Relaxed structures: P42/ncm AuBr(001) on Pbam PbZrO3(001)

4 cells of AuBr(001) on 1 of PbZrO3(001), with [110] along [100]; the film is strained by −0.2% and −0.6% in the plane and +0.7% along its normal. The learned potential PET-MAD placed the film on the substrate, for up to three pairs of terminations. DFT then relaxed up to 6 Å on each side of the interface, with the rest of the substrate held and the rest of the film rigid, and the same atoms of each slab alone.

The interface (24 Au, 24 Br, 72 O, 24 Pb and 24 Zr atoms), relaxed in r2SCAN+rVV10:
168
Lattice="5.8805 0 0 0 11.8044 0 0 0 56" pbc="T T F"
Pb 0.816 1.592 6.857
Pb 3.758 4.315 6.856
Pb 1.85 7.668 7.199
O 4.185 7.847 7.16
O 1.24 9.854 7.16
Pb 4.792 10.034 7.193
O 4.606 2.264 7.323
O 1.671 3.641 7.322
O 0.28 0.316 8.749
O 3.228 5.578 8.755
O 0.258 6.092 8.991
O 3.192 11.617 8.988
Zr 4.489 7.271 9.126
Zr 1.544 10.436 9.125
Zr 4.364 1.495 9.26
Zr 1.427 4.406 9.259
O 2.529 8.52 9.265
O 5.467 9.186 9.264
O 2.973 2.888 9.767
O 0.034 3.013 9.764
Pb 1.242 1.542 11.247
Pb 4.179 4.365 11.247
O 4.12 7.146 11.19
O 1.182 10.557 11.189
O 4.71 1.018 11.269
O 1.774 4.884 11.27
Pb 1.685 7.46 11.258
Pb 4.629 10.252 11.26
O 0.182 2.816 13.031
O 3.122 3.086 13.031
O 2.759 8.718 13.031
O 5.699 8.989 13.031
Zr 4.36 1.469 13.296
Zr 1.42 4.433 13.296
Zr 4.46 7.371 13.296
Zr 1.52 10.335 13.296
O 2.94 0 13.477
O 0 5.902 13.477
O 0 0 13.684
O 2.94 5.902 13.684
Pb 1.189 1.45 15.342
O 4.562 1.858 15.342
O 1.622 4.045 15.342
Pb 4.129 4.452 15.342
Pb 1.752 7.352 15.342
O 4.259 7.76 15.342
O 1.319 9.947 15.342
Pb 4.692 10.354 15.342
O 0 0 16.999
O 2.94 5.902 16.999
O 2.94 0 17.206
O 0 5.902 17.206
Zr 4.36 1.469 17.387
Zr 1.42 4.433 17.387
Zr 4.46 7.371 17.387
Zr 1.52 10.335 17.387
O 0.182 2.816 17.652
O 3.122 3.086 17.652
O 2.759 8.718 17.652
O 5.699 8.989 17.652
O 4.705 1.11 19.438
Pb 1.231 1.52 19.438
Pb 4.172 4.382 19.438
O 1.764 4.792 19.438
O 4.116 7.013 19.438
Pb 1.709 7.422 19.438
Pb 4.649 10.284 19.438
O 1.176 10.694 19.438
O 0.182 2.816 21.224
O 3.122 3.086 21.224
O 2.759 8.718 21.224
O 5.699 8.989 21.224
Zr 4.36 1.469 21.489
Zr 1.42 4.433 21.489
Zr 4.46 7.371 21.489
Zr 1.52 10.335 21.489
O 2.94 0 21.67
O 0 5.902 21.67
O 0 0 21.877
O 2.94 5.902 21.877
Pb 1.189 1.45 23.535
O 4.562 1.858 23.535
O 1.622 4.045 23.535
Pb 4.129 4.452 23.535
Pb 1.752 7.352 23.535
O 4.259 7.76 23.535
O 1.319 9.947 23.535
Pb 4.692 10.354 23.535
O 0 0 25.192
O 2.94 5.902 25.192
O 5.879 5.907 25.349
O 2.938 11.8 25.349
Zr 4.356 1.462 25.567
Zr 1.416 4.441 25.567
Zr 4.448 7.364 25.572
Zr 1.508 10.342 25.572
O 0.136 2.85 25.887
O 3.076 3.052 25.888
O 2.792 8.756 25.904
O 5.732 8.951 25.904
O 4.576 1.135 27.639
O 1.636 4.767 27.639
O 4.204 7.014 27.637
O 1.263 10.692 27.637
Pb 1.318 1.645 27.756
Pb 4.258 4.257 27.756
Pb 1.56 7.552 27.761
Pb 4.501 10.154 27.761
O 0.069 2.897 29.408
O 3.009 3.005 29.407
O 2.848 8.849 29.375
O 5.788 8.857 29.375
Zr 4.373 1.373 29.577
Zr 1.432 4.529 29.577
Zr 4.353 7.269 29.576
Zr 1.413 10.437 29.576
O 2.861 0.046 29.815
O 5.802 5.856 29.815
O 2.855 5.954 29.97
O 5.795 11.752 29.97
Br 5.602 1.523 32.533
Br 2.662 4.373 32.532
Br 5.614 7.409 32.506
Br 2.674 10.292 32.506
Au 5.327 0.028 34.504
Au 2.402 2.918 34.523
Au 5.342 2.979 34.524
Au 2.387 5.869 34.503
Au 5.327 5.936 34.498
Au 2.406 8.83 34.497
Au 5.347 8.871 34.498
Au 2.387 11.766 34.498
Br 2.269 1.428 36.498
Br 5.209 4.469 36.499
Br 2.272 7.356 36.485
Br 5.212 10.345 36.486
Br 5.202 1.473 38.794
Br 2.261 4.424 38.794
Br 5.202 7.375 38.794
Br 2.261 10.326 38.794
Au 0.788 1.479 40.795
Au 3.731 1.481 40.79
Au 0.79 4.432 40.79
Au 3.728 4.43 40.795
Au 0.788 7.381 40.795
Au 3.731 7.383 40.79
Au 0.79 10.334 40.79
Au 3.728 10.332 40.795
Br 2.261 1.48 42.788
Br 5.201 4.431 42.788
Br 2.261 7.382 42.788
Br 5.201 10.333 42.788
Br 5.198 1.473 45.101
Br 2.258 4.424 45.101
Br 5.198 7.375 45.101
Br 2.258 10.326 45.101
Au 2.259 0.001 47.089
Au 2.259 2.947 47.093
Au 5.199 2.952 47.089
Au 2.259 5.903 47.089
Au 5.199 5.898 47.093
Au 2.259 8.849 47.093
Au 5.199 8.854 47.089
Au 5.199 11.8 47.093
Br 2.259 1.475 49.093
Br 5.199 4.426 49.093
Br 2.259 7.377 49.093
Br 5.199 10.328 49.093

The strained slab of P42/ncm AuBr(001) alone (24 Au and 24 Br atoms), relaxed in r2SCAN+rVV10:
48
Lattice="5.8805 0 0 0 11.8044 0 0 0 30.24" pbc="T T F"
Br 5.047 1.472 6.826
Br 2.107 4.423 6.825
Br 5.047 7.374 6.824
Br 2.107 10.327 6.825
Au 5.051 0 8.827
Au 5.053 2.947 8.824
Au 2.112 2.951 8.828
Au 2.112 5.897 8.824
Au 5.052 5.902 8.827
Au 5.051 8.849 8.824
Au 2.11 8.854 8.826
Au 2.111 11.801 8.825
Br 2.113 1.472 10.817
Br 5.054 4.423 10.816
Br 2.112 7.374 10.815
Br 5.053 10.325 10.816
Br 5.058 1.478 13.118
Br 2.118 4.428 13.118
Br 5.058 7.38 13.118
Br 2.118 10.331 13.118
Au 0.645 1.484 15.119
Au 3.587 1.486 15.114
Au 0.647 4.437 15.114
Au 3.585 4.435 15.119
Au 0.645 7.386 15.119
Au 3.587 7.388 15.114
Au 0.647 10.339 15.114
Au 3.585 10.337 15.119
Br 2.117 1.484 17.112
Br 5.058 4.436 17.112
Br 2.117 7.387 17.112
Br 5.058 10.338 17.112
Br 5.054 1.478 19.425
Br 2.114 4.429 19.425
Br 5.054 7.38 19.425
Br 2.114 10.331 19.425
Au 2.115 0.006 21.413
Au 5.056 0.001 21.417
Au 2.115 2.952 21.417
Au 5.055 2.957 21.413
Au 2.115 5.908 21.413
Au 5.056 5.903 21.417
Au 2.115 8.854 21.417
Au 5.055 8.859 21.413
Br 2.115 1.48 23.416
Br 5.056 4.431 23.416
Br 2.115 7.382 23.416
Br 5.056 10.333 23.416

The interface (24 Au, 24 Br, 72 O, 24 Pb and 24 Zr atoms), relaxed in r2SCAN+rVV10:
168
Lattice="5.8805 0 0 0 11.8044 0 0 0 56" pbc="T T F"
Pb 1.123 1.361 6.96
Pb 4.069 4.543 6.968
Pb 1.805 7.257 6.975
Pb 4.75 10.448 6.974
O 4.814 0.945 7.098
O 1.878 4.953 7.099
O 3.997 6.843 7.101
O 1.06 10.867 7.1
O 0.334 2.697 8.78
O 3.272 3.201 8.778
O 2.614 8.608 8.78
O 5.556 9.095 8.774
Zr 4.384 1.483 9.065
Zr 1.443 4.419 9.065
O 5.875 5.896 9.133
Zr 4.435 7.383 9.064
Zr 1.496 10.324 9.065
O 2.944 11.802 9.136
O 2.935 5.903 9.603
O 5.878 11.8 9.604
Pb 1.174 1.439 11.14
O 4.551 1.85 11.128
O 1.608 4.05 11.128
Pb 4.113 4.468 11.14
Pb 1.763 7.347 11.142
O 4.275 7.749 11.127
O 1.337 9.956 11.128
Pb 4.701 10.369 11.142
O 0 0 12.792
O 2.94 5.902 12.792
O 2.94 0 12.999
O 0 5.902 12.999
Zr 4.36 1.469 13.179
Zr 1.42 4.433 13.179
Zr 4.46 7.371 13.179
Zr 1.52 10.335 13.179
O 0.182 2.816 13.444
O 3.122 3.086 13.444
O 2.759 8.718 13.444
O 5.699 8.989 13.444
O 4.705 1.11 15.23
Pb 1.231 1.52 15.23
Pb 4.172 4.382 15.23
O 1.764 4.792 15.23
O 4.116 7.013 15.23
Pb 1.709 7.422 15.23
Pb 4.649 10.284 15.23
O 1.176 10.694 15.23
O 0.182 2.816 17.016
O 3.122 3.086 17.016
O 2.759 8.718 17.016
O 5.699 8.989 17.016
Zr 4.36 1.469 17.281
Zr 1.42 4.433 17.281
Zr 4.46 7.371 17.281
Zr 1.52 10.335 17.281
O 2.94 0 17.462
O 0 5.902 17.462
O 0 0 17.669
O 2.94 5.902 17.669
Pb 1.189 1.45 19.327
O 4.562 1.858 19.327
O 1.622 4.045 19.327
Pb 4.129 4.452 19.327
Pb 1.752 7.352 19.327
O 4.259 7.76 19.327
O 1.319 9.947 19.327
Pb 4.692 10.354 19.327
O 0 0 20.984
O 2.94 5.902 20.984
O 2.94 0 21.192
O 0 5.902 21.192
Zr 4.36 1.469 21.372
Zr 1.42 4.433 21.372
Zr 4.46 7.371 21.372
Zr 1.52 10.335 21.372
O 0.182 2.816 21.637
O 3.122 3.086 21.637
O 2.759 8.718 21.637
O 5.699 8.989 21.637
O 4.705 1.11 23.423
Pb 1.231 1.52 23.423
Pb 4.172 4.382 23.423
O 1.764 4.792 23.423
O 4.116 7.013 23.423
Pb 1.709 7.422 23.423
Pb 4.649 10.284 23.423
O 1.176 10.694 23.423
O 0.15 2.83 25.181
O 3.091 3.071 25.176
O 2.786 8.752 25.166
O 5.726 8.955 25.16
Zr 4.358 1.475 25.456
Zr 1.418 4.426 25.455
Zr 4.43 7.388 25.461
Zr 1.488 10.317 25.462
O 2.909 0.011 25.666
O 5.854 5.891 25.665
O 2.926 5.901 25.922
O 5.859 11.802 25.924
O 4.398 1.821 27.526
O 1.48 4.079 27.526
O 4.382 7.719 27.531
O 1.422 9.983 27.53
Pb 1.271 1.306 27.618
Pb 4.206 4.593 27.607
Pb 1.579 7.211 27.699
Pb 4.522 10.494 27.689
O 5.863 0.021 29.21
O 2.933 5.877 29.211
O 0.005 5.942 29.378
O 2.932 11.767 29.373
Zr 4.298 1.583 29.467
Zr 1.363 4.316 29.467
Zr 4.416 7.475 29.47
Zr 1.471 10.227 29.47
O 5.847 2.916 29.779
O 2.905 2.982 29.799
O 2.795 8.715 29.759
O 5.735 8.988 29.773
Br 5.59 1.432 32.405
Br 2.648 4.487 32.408
Br 5.596 7.358 32.427
Br 2.657 10.361 32.422
Au 2.386 0.031 34.402
Au 5.308 2.921 34.385
Au 2.368 2.995 34.385
Au 2.385 5.933 34.409
Au 5.326 5.885 34.407
Au 5.312 8.836 34.409
Au 2.372 8.887 34.408
Au 5.326 11.791 34.406
Br 2.252 1.519 36.378
Br 5.192 4.394 36.38
Br 2.252 7.409 36.397
Br 5.192 10.317 36.396
Br 5.184 1.482 38.689
Br 2.243 4.433 38.689
Br 5.184 7.385 38.689
Br 2.243 10.336 38.689
Au 0.77 1.489 40.689
Au 3.712 1.491 40.685
Au 0.772 4.442 40.685
Au 3.71 4.44 40.689
Au 0.77 7.391 40.689
Au 3.712 7.393 40.685
Au 0.772 10.344 40.685
Au 3.71 10.342 40.689
Br 2.243 1.489 42.683
Br 5.183 4.44 42.683
Br 2.243 7.391 42.683
Br 5.183 10.342 42.683
Br 5.18 1.483 44.996
Br 2.24 4.434 44.996
Br 5.18 7.385 44.996
Br 2.24 10.336 44.996
Au 2.24 0.01 46.984
Au 5.181 0.006 46.988
Au 2.241 2.957 46.988
Au 5.181 2.962 46.984
Au 2.24 5.913 46.984
Au 5.181 5.908 46.988
Au 2.241 8.859 46.988
Au 5.181 8.864 46.984
Br 2.241 1.485 48.987
Br 5.181 4.436 48.987
Br 2.241 7.387 48.987
Br 5.181 10.338 48.987

The interface (24 Au, 24 Br, 72 O, 24 Pb and 24 Zr atoms), relaxed in r2SCAN+rVV10:
168
Lattice="5.8805 0 0 0 11.8044 0 0 0 56" pbc="T T F"
O 0.055 2.835 6.88
O 2.994 3.064 6.881
O 2.888 8.742 6.878
O 5.832 8.959 6.868
O 2.938 0.002 7.154
Zr 4.312 1.585 7.182
Zr 1.372 4.317 7.184
O 5.872 5.895 7.16
Zr 4.505 7.492 7.181
Zr 1.564 10.216 7.184
O 2.937 5.903 7.465
O 0.001 11.802 7.464
Pb 1.255 1.322 8.98
Pb 4.201 4.589 8.977
Pb 1.68 7.224 8.989
Pb 4.617 10.495 8.995
O 4.401 1.775 9.121
O 1.453 4.12 9.122
O 4.426 7.681 9.122
O 1.484 10.019 9.124
O 0.002 0 10.719
O 2.937 5.905 10.716
O 5.878 5.901 11.058
O 2.945 11.802 11.055
Zr 4.368 1.481 11.198
Zr 1.427 4.426 11.197
Zr 4.452 7.381 11.197
Zr 1.513 10.328 11.198
O 0.182 2.816 11.455
O 3.122 3.086 11.455
O 2.759 8.718 11.455
O 5.699 8.989 11.455
O 4.705 1.11 13.24
Pb 1.231 1.52 13.24
Pb 4.172 4.382 13.24
O 1.764 4.792 13.24
O 4.116 7.013 13.24
Pb 1.709 7.422 13.24
Pb 4.649 10.284 13.24
O 1.176 10.694 13.24
O 0.182 2.816 15.026
O 3.122 3.086 15.026
O 2.759 8.718 15.026
O 5.699 8.989 15.026
Zr 4.36 1.469 15.292
Zr 1.42 4.433 15.292
Zr 4.46 7.371 15.292
Zr 1.52 10.335 15.292
O 2.94 0 15.472
O 0 5.902 15.472
O 0 0 15.679
O 2.94 5.902 15.679
Pb 1.189 1.45 17.337
O 4.562 1.858 17.337
O 1.622 4.045 17.337
Pb 4.129 4.452 17.337
Pb 1.752 7.352 17.337
O 4.259 7.76 17.337
O 1.319 9.947 17.337
Pb 4.692 10.354 17.337
O 0 0 18.995
O 2.94 5.902 18.995
O 2.94 0 19.202
O 0 5.902 19.202
Zr 4.36 1.469 19.382
Zr 1.42 4.433 19.382
Zr 4.46 7.371 19.382
Zr 1.52 10.335 19.382
O 0.182 2.816 19.648
O 3.122 3.086 19.648
O 2.759 8.718 19.648
O 5.699 8.989 19.648
O 4.705 1.11 21.433
Pb 1.231 1.52 21.433
Pb 4.172 4.382 21.433
O 1.764 4.792 21.433
O 4.116 7.013 21.433
Pb 1.709 7.422 21.433
Pb 4.649 10.284 21.433
O 1.176 10.694 21.433
O 0.182 2.816 23.219
O 3.122 3.086 23.219
O 2.759 8.718 23.219
O 5.699 8.989 23.219
Zr 4.36 1.469 23.485
Zr 1.42 4.433 23.485
Zr 4.46 7.371 23.485
Zr 1.52 10.335 23.485
O 2.94 0 23.665
O 0 5.902 23.665
O 0 0 23.872
O 2.94 5.902 23.872
Pb 1.176 1.438 25.518
O 4.561 1.853 25.537
O 1.623 4.046 25.537
Pb 4.115 4.46 25.516
Pb 1.766 7.34 25.519
O 4.262 7.755 25.537
O 1.32 9.947 25.537
Pb 4.708 10.363 25.516
O 2.943 5.899 27.079
O 0.001 11.801 27.079
O 2.936 0.002 27.538
O 0.006 5.903 27.538
Zr 4.389 1.476 27.594
Zr 1.45 4.419 27.595
Zr 4.435 7.378 27.593
Zr 1.494 10.321 27.594
O 0.346 2.69 27.879
O 3.287 3.207 27.881
O 2.598 8.592 27.879
O 5.537 9.11 27.882
O 4.825 0.928 29.545
O 4.003 6.832 29.546
O 1.88 4.959 29.551
O 1.067 10.86 29.552
Pb 1.147 1.349 29.685
Pb 4.082 4.535 29.691
Pb 1.802 7.252 29.687
Pb 4.748 10.436 29.694
Br 4.445 1.323 32.502
Br 1.507 4.243 32.49
Br 4.469 7.223 32.499
Br 1.526 10.149 32.488
Au 1.514 2.793 34.508
Au 4.454 2.77 34.523
Au 1.529 5.706 34.506
Au 4.472 5.761 34.514
Au 1.543 8.696 34.505
Au 4.483 8.671 34.519
Au 1.527 11.608 34.505
Au 4.466 11.663 34.515
Br 1.527 1.296 36.485
Br 4.469 4.269 36.495
Br 1.543 7.201 36.483
Br 4.481 10.168 36.492
Br 4.476 1.305 38.793
Br 1.536 4.256 38.793
Br 4.476 7.207 38.793
Br 1.536 10.158 38.793
Au 0.062 1.312 40.794
Au 3.005 1.313 40.789
Au 0.064 4.264 40.789
Au 3.002 4.263 40.794
Au 0.062 7.214 40.794
Au 3.005 7.216 40.789
Au 0.064 10.167 40.789
Au 3.002 10.165 40.794
Br 1.535 1.312 42.787
Br 4.475 4.263 42.787
Br 1.535 7.214 42.787
Br 4.475 10.165 42.787
Br 4.472 1.305 45.1
Br 1.532 4.256 45.1
Br 4.472 7.207 45.1
Br 1.532 10.158 45.1
Au 1.533 2.78 47.092
Au 4.473 2.784 47.088
Au 1.533 5.735 47.088
Au 4.473 5.731 47.092
Au 1.533 8.682 47.092
Au 4.473 8.686 47.088
Au 1.533 11.637 47.088
Au 4.473 11.633 47.092
Br 1.533 1.307 49.092
Br 4.473 4.258 49.092
Br 1.533 7.209 49.092
Br 4.473 10.161 49.092
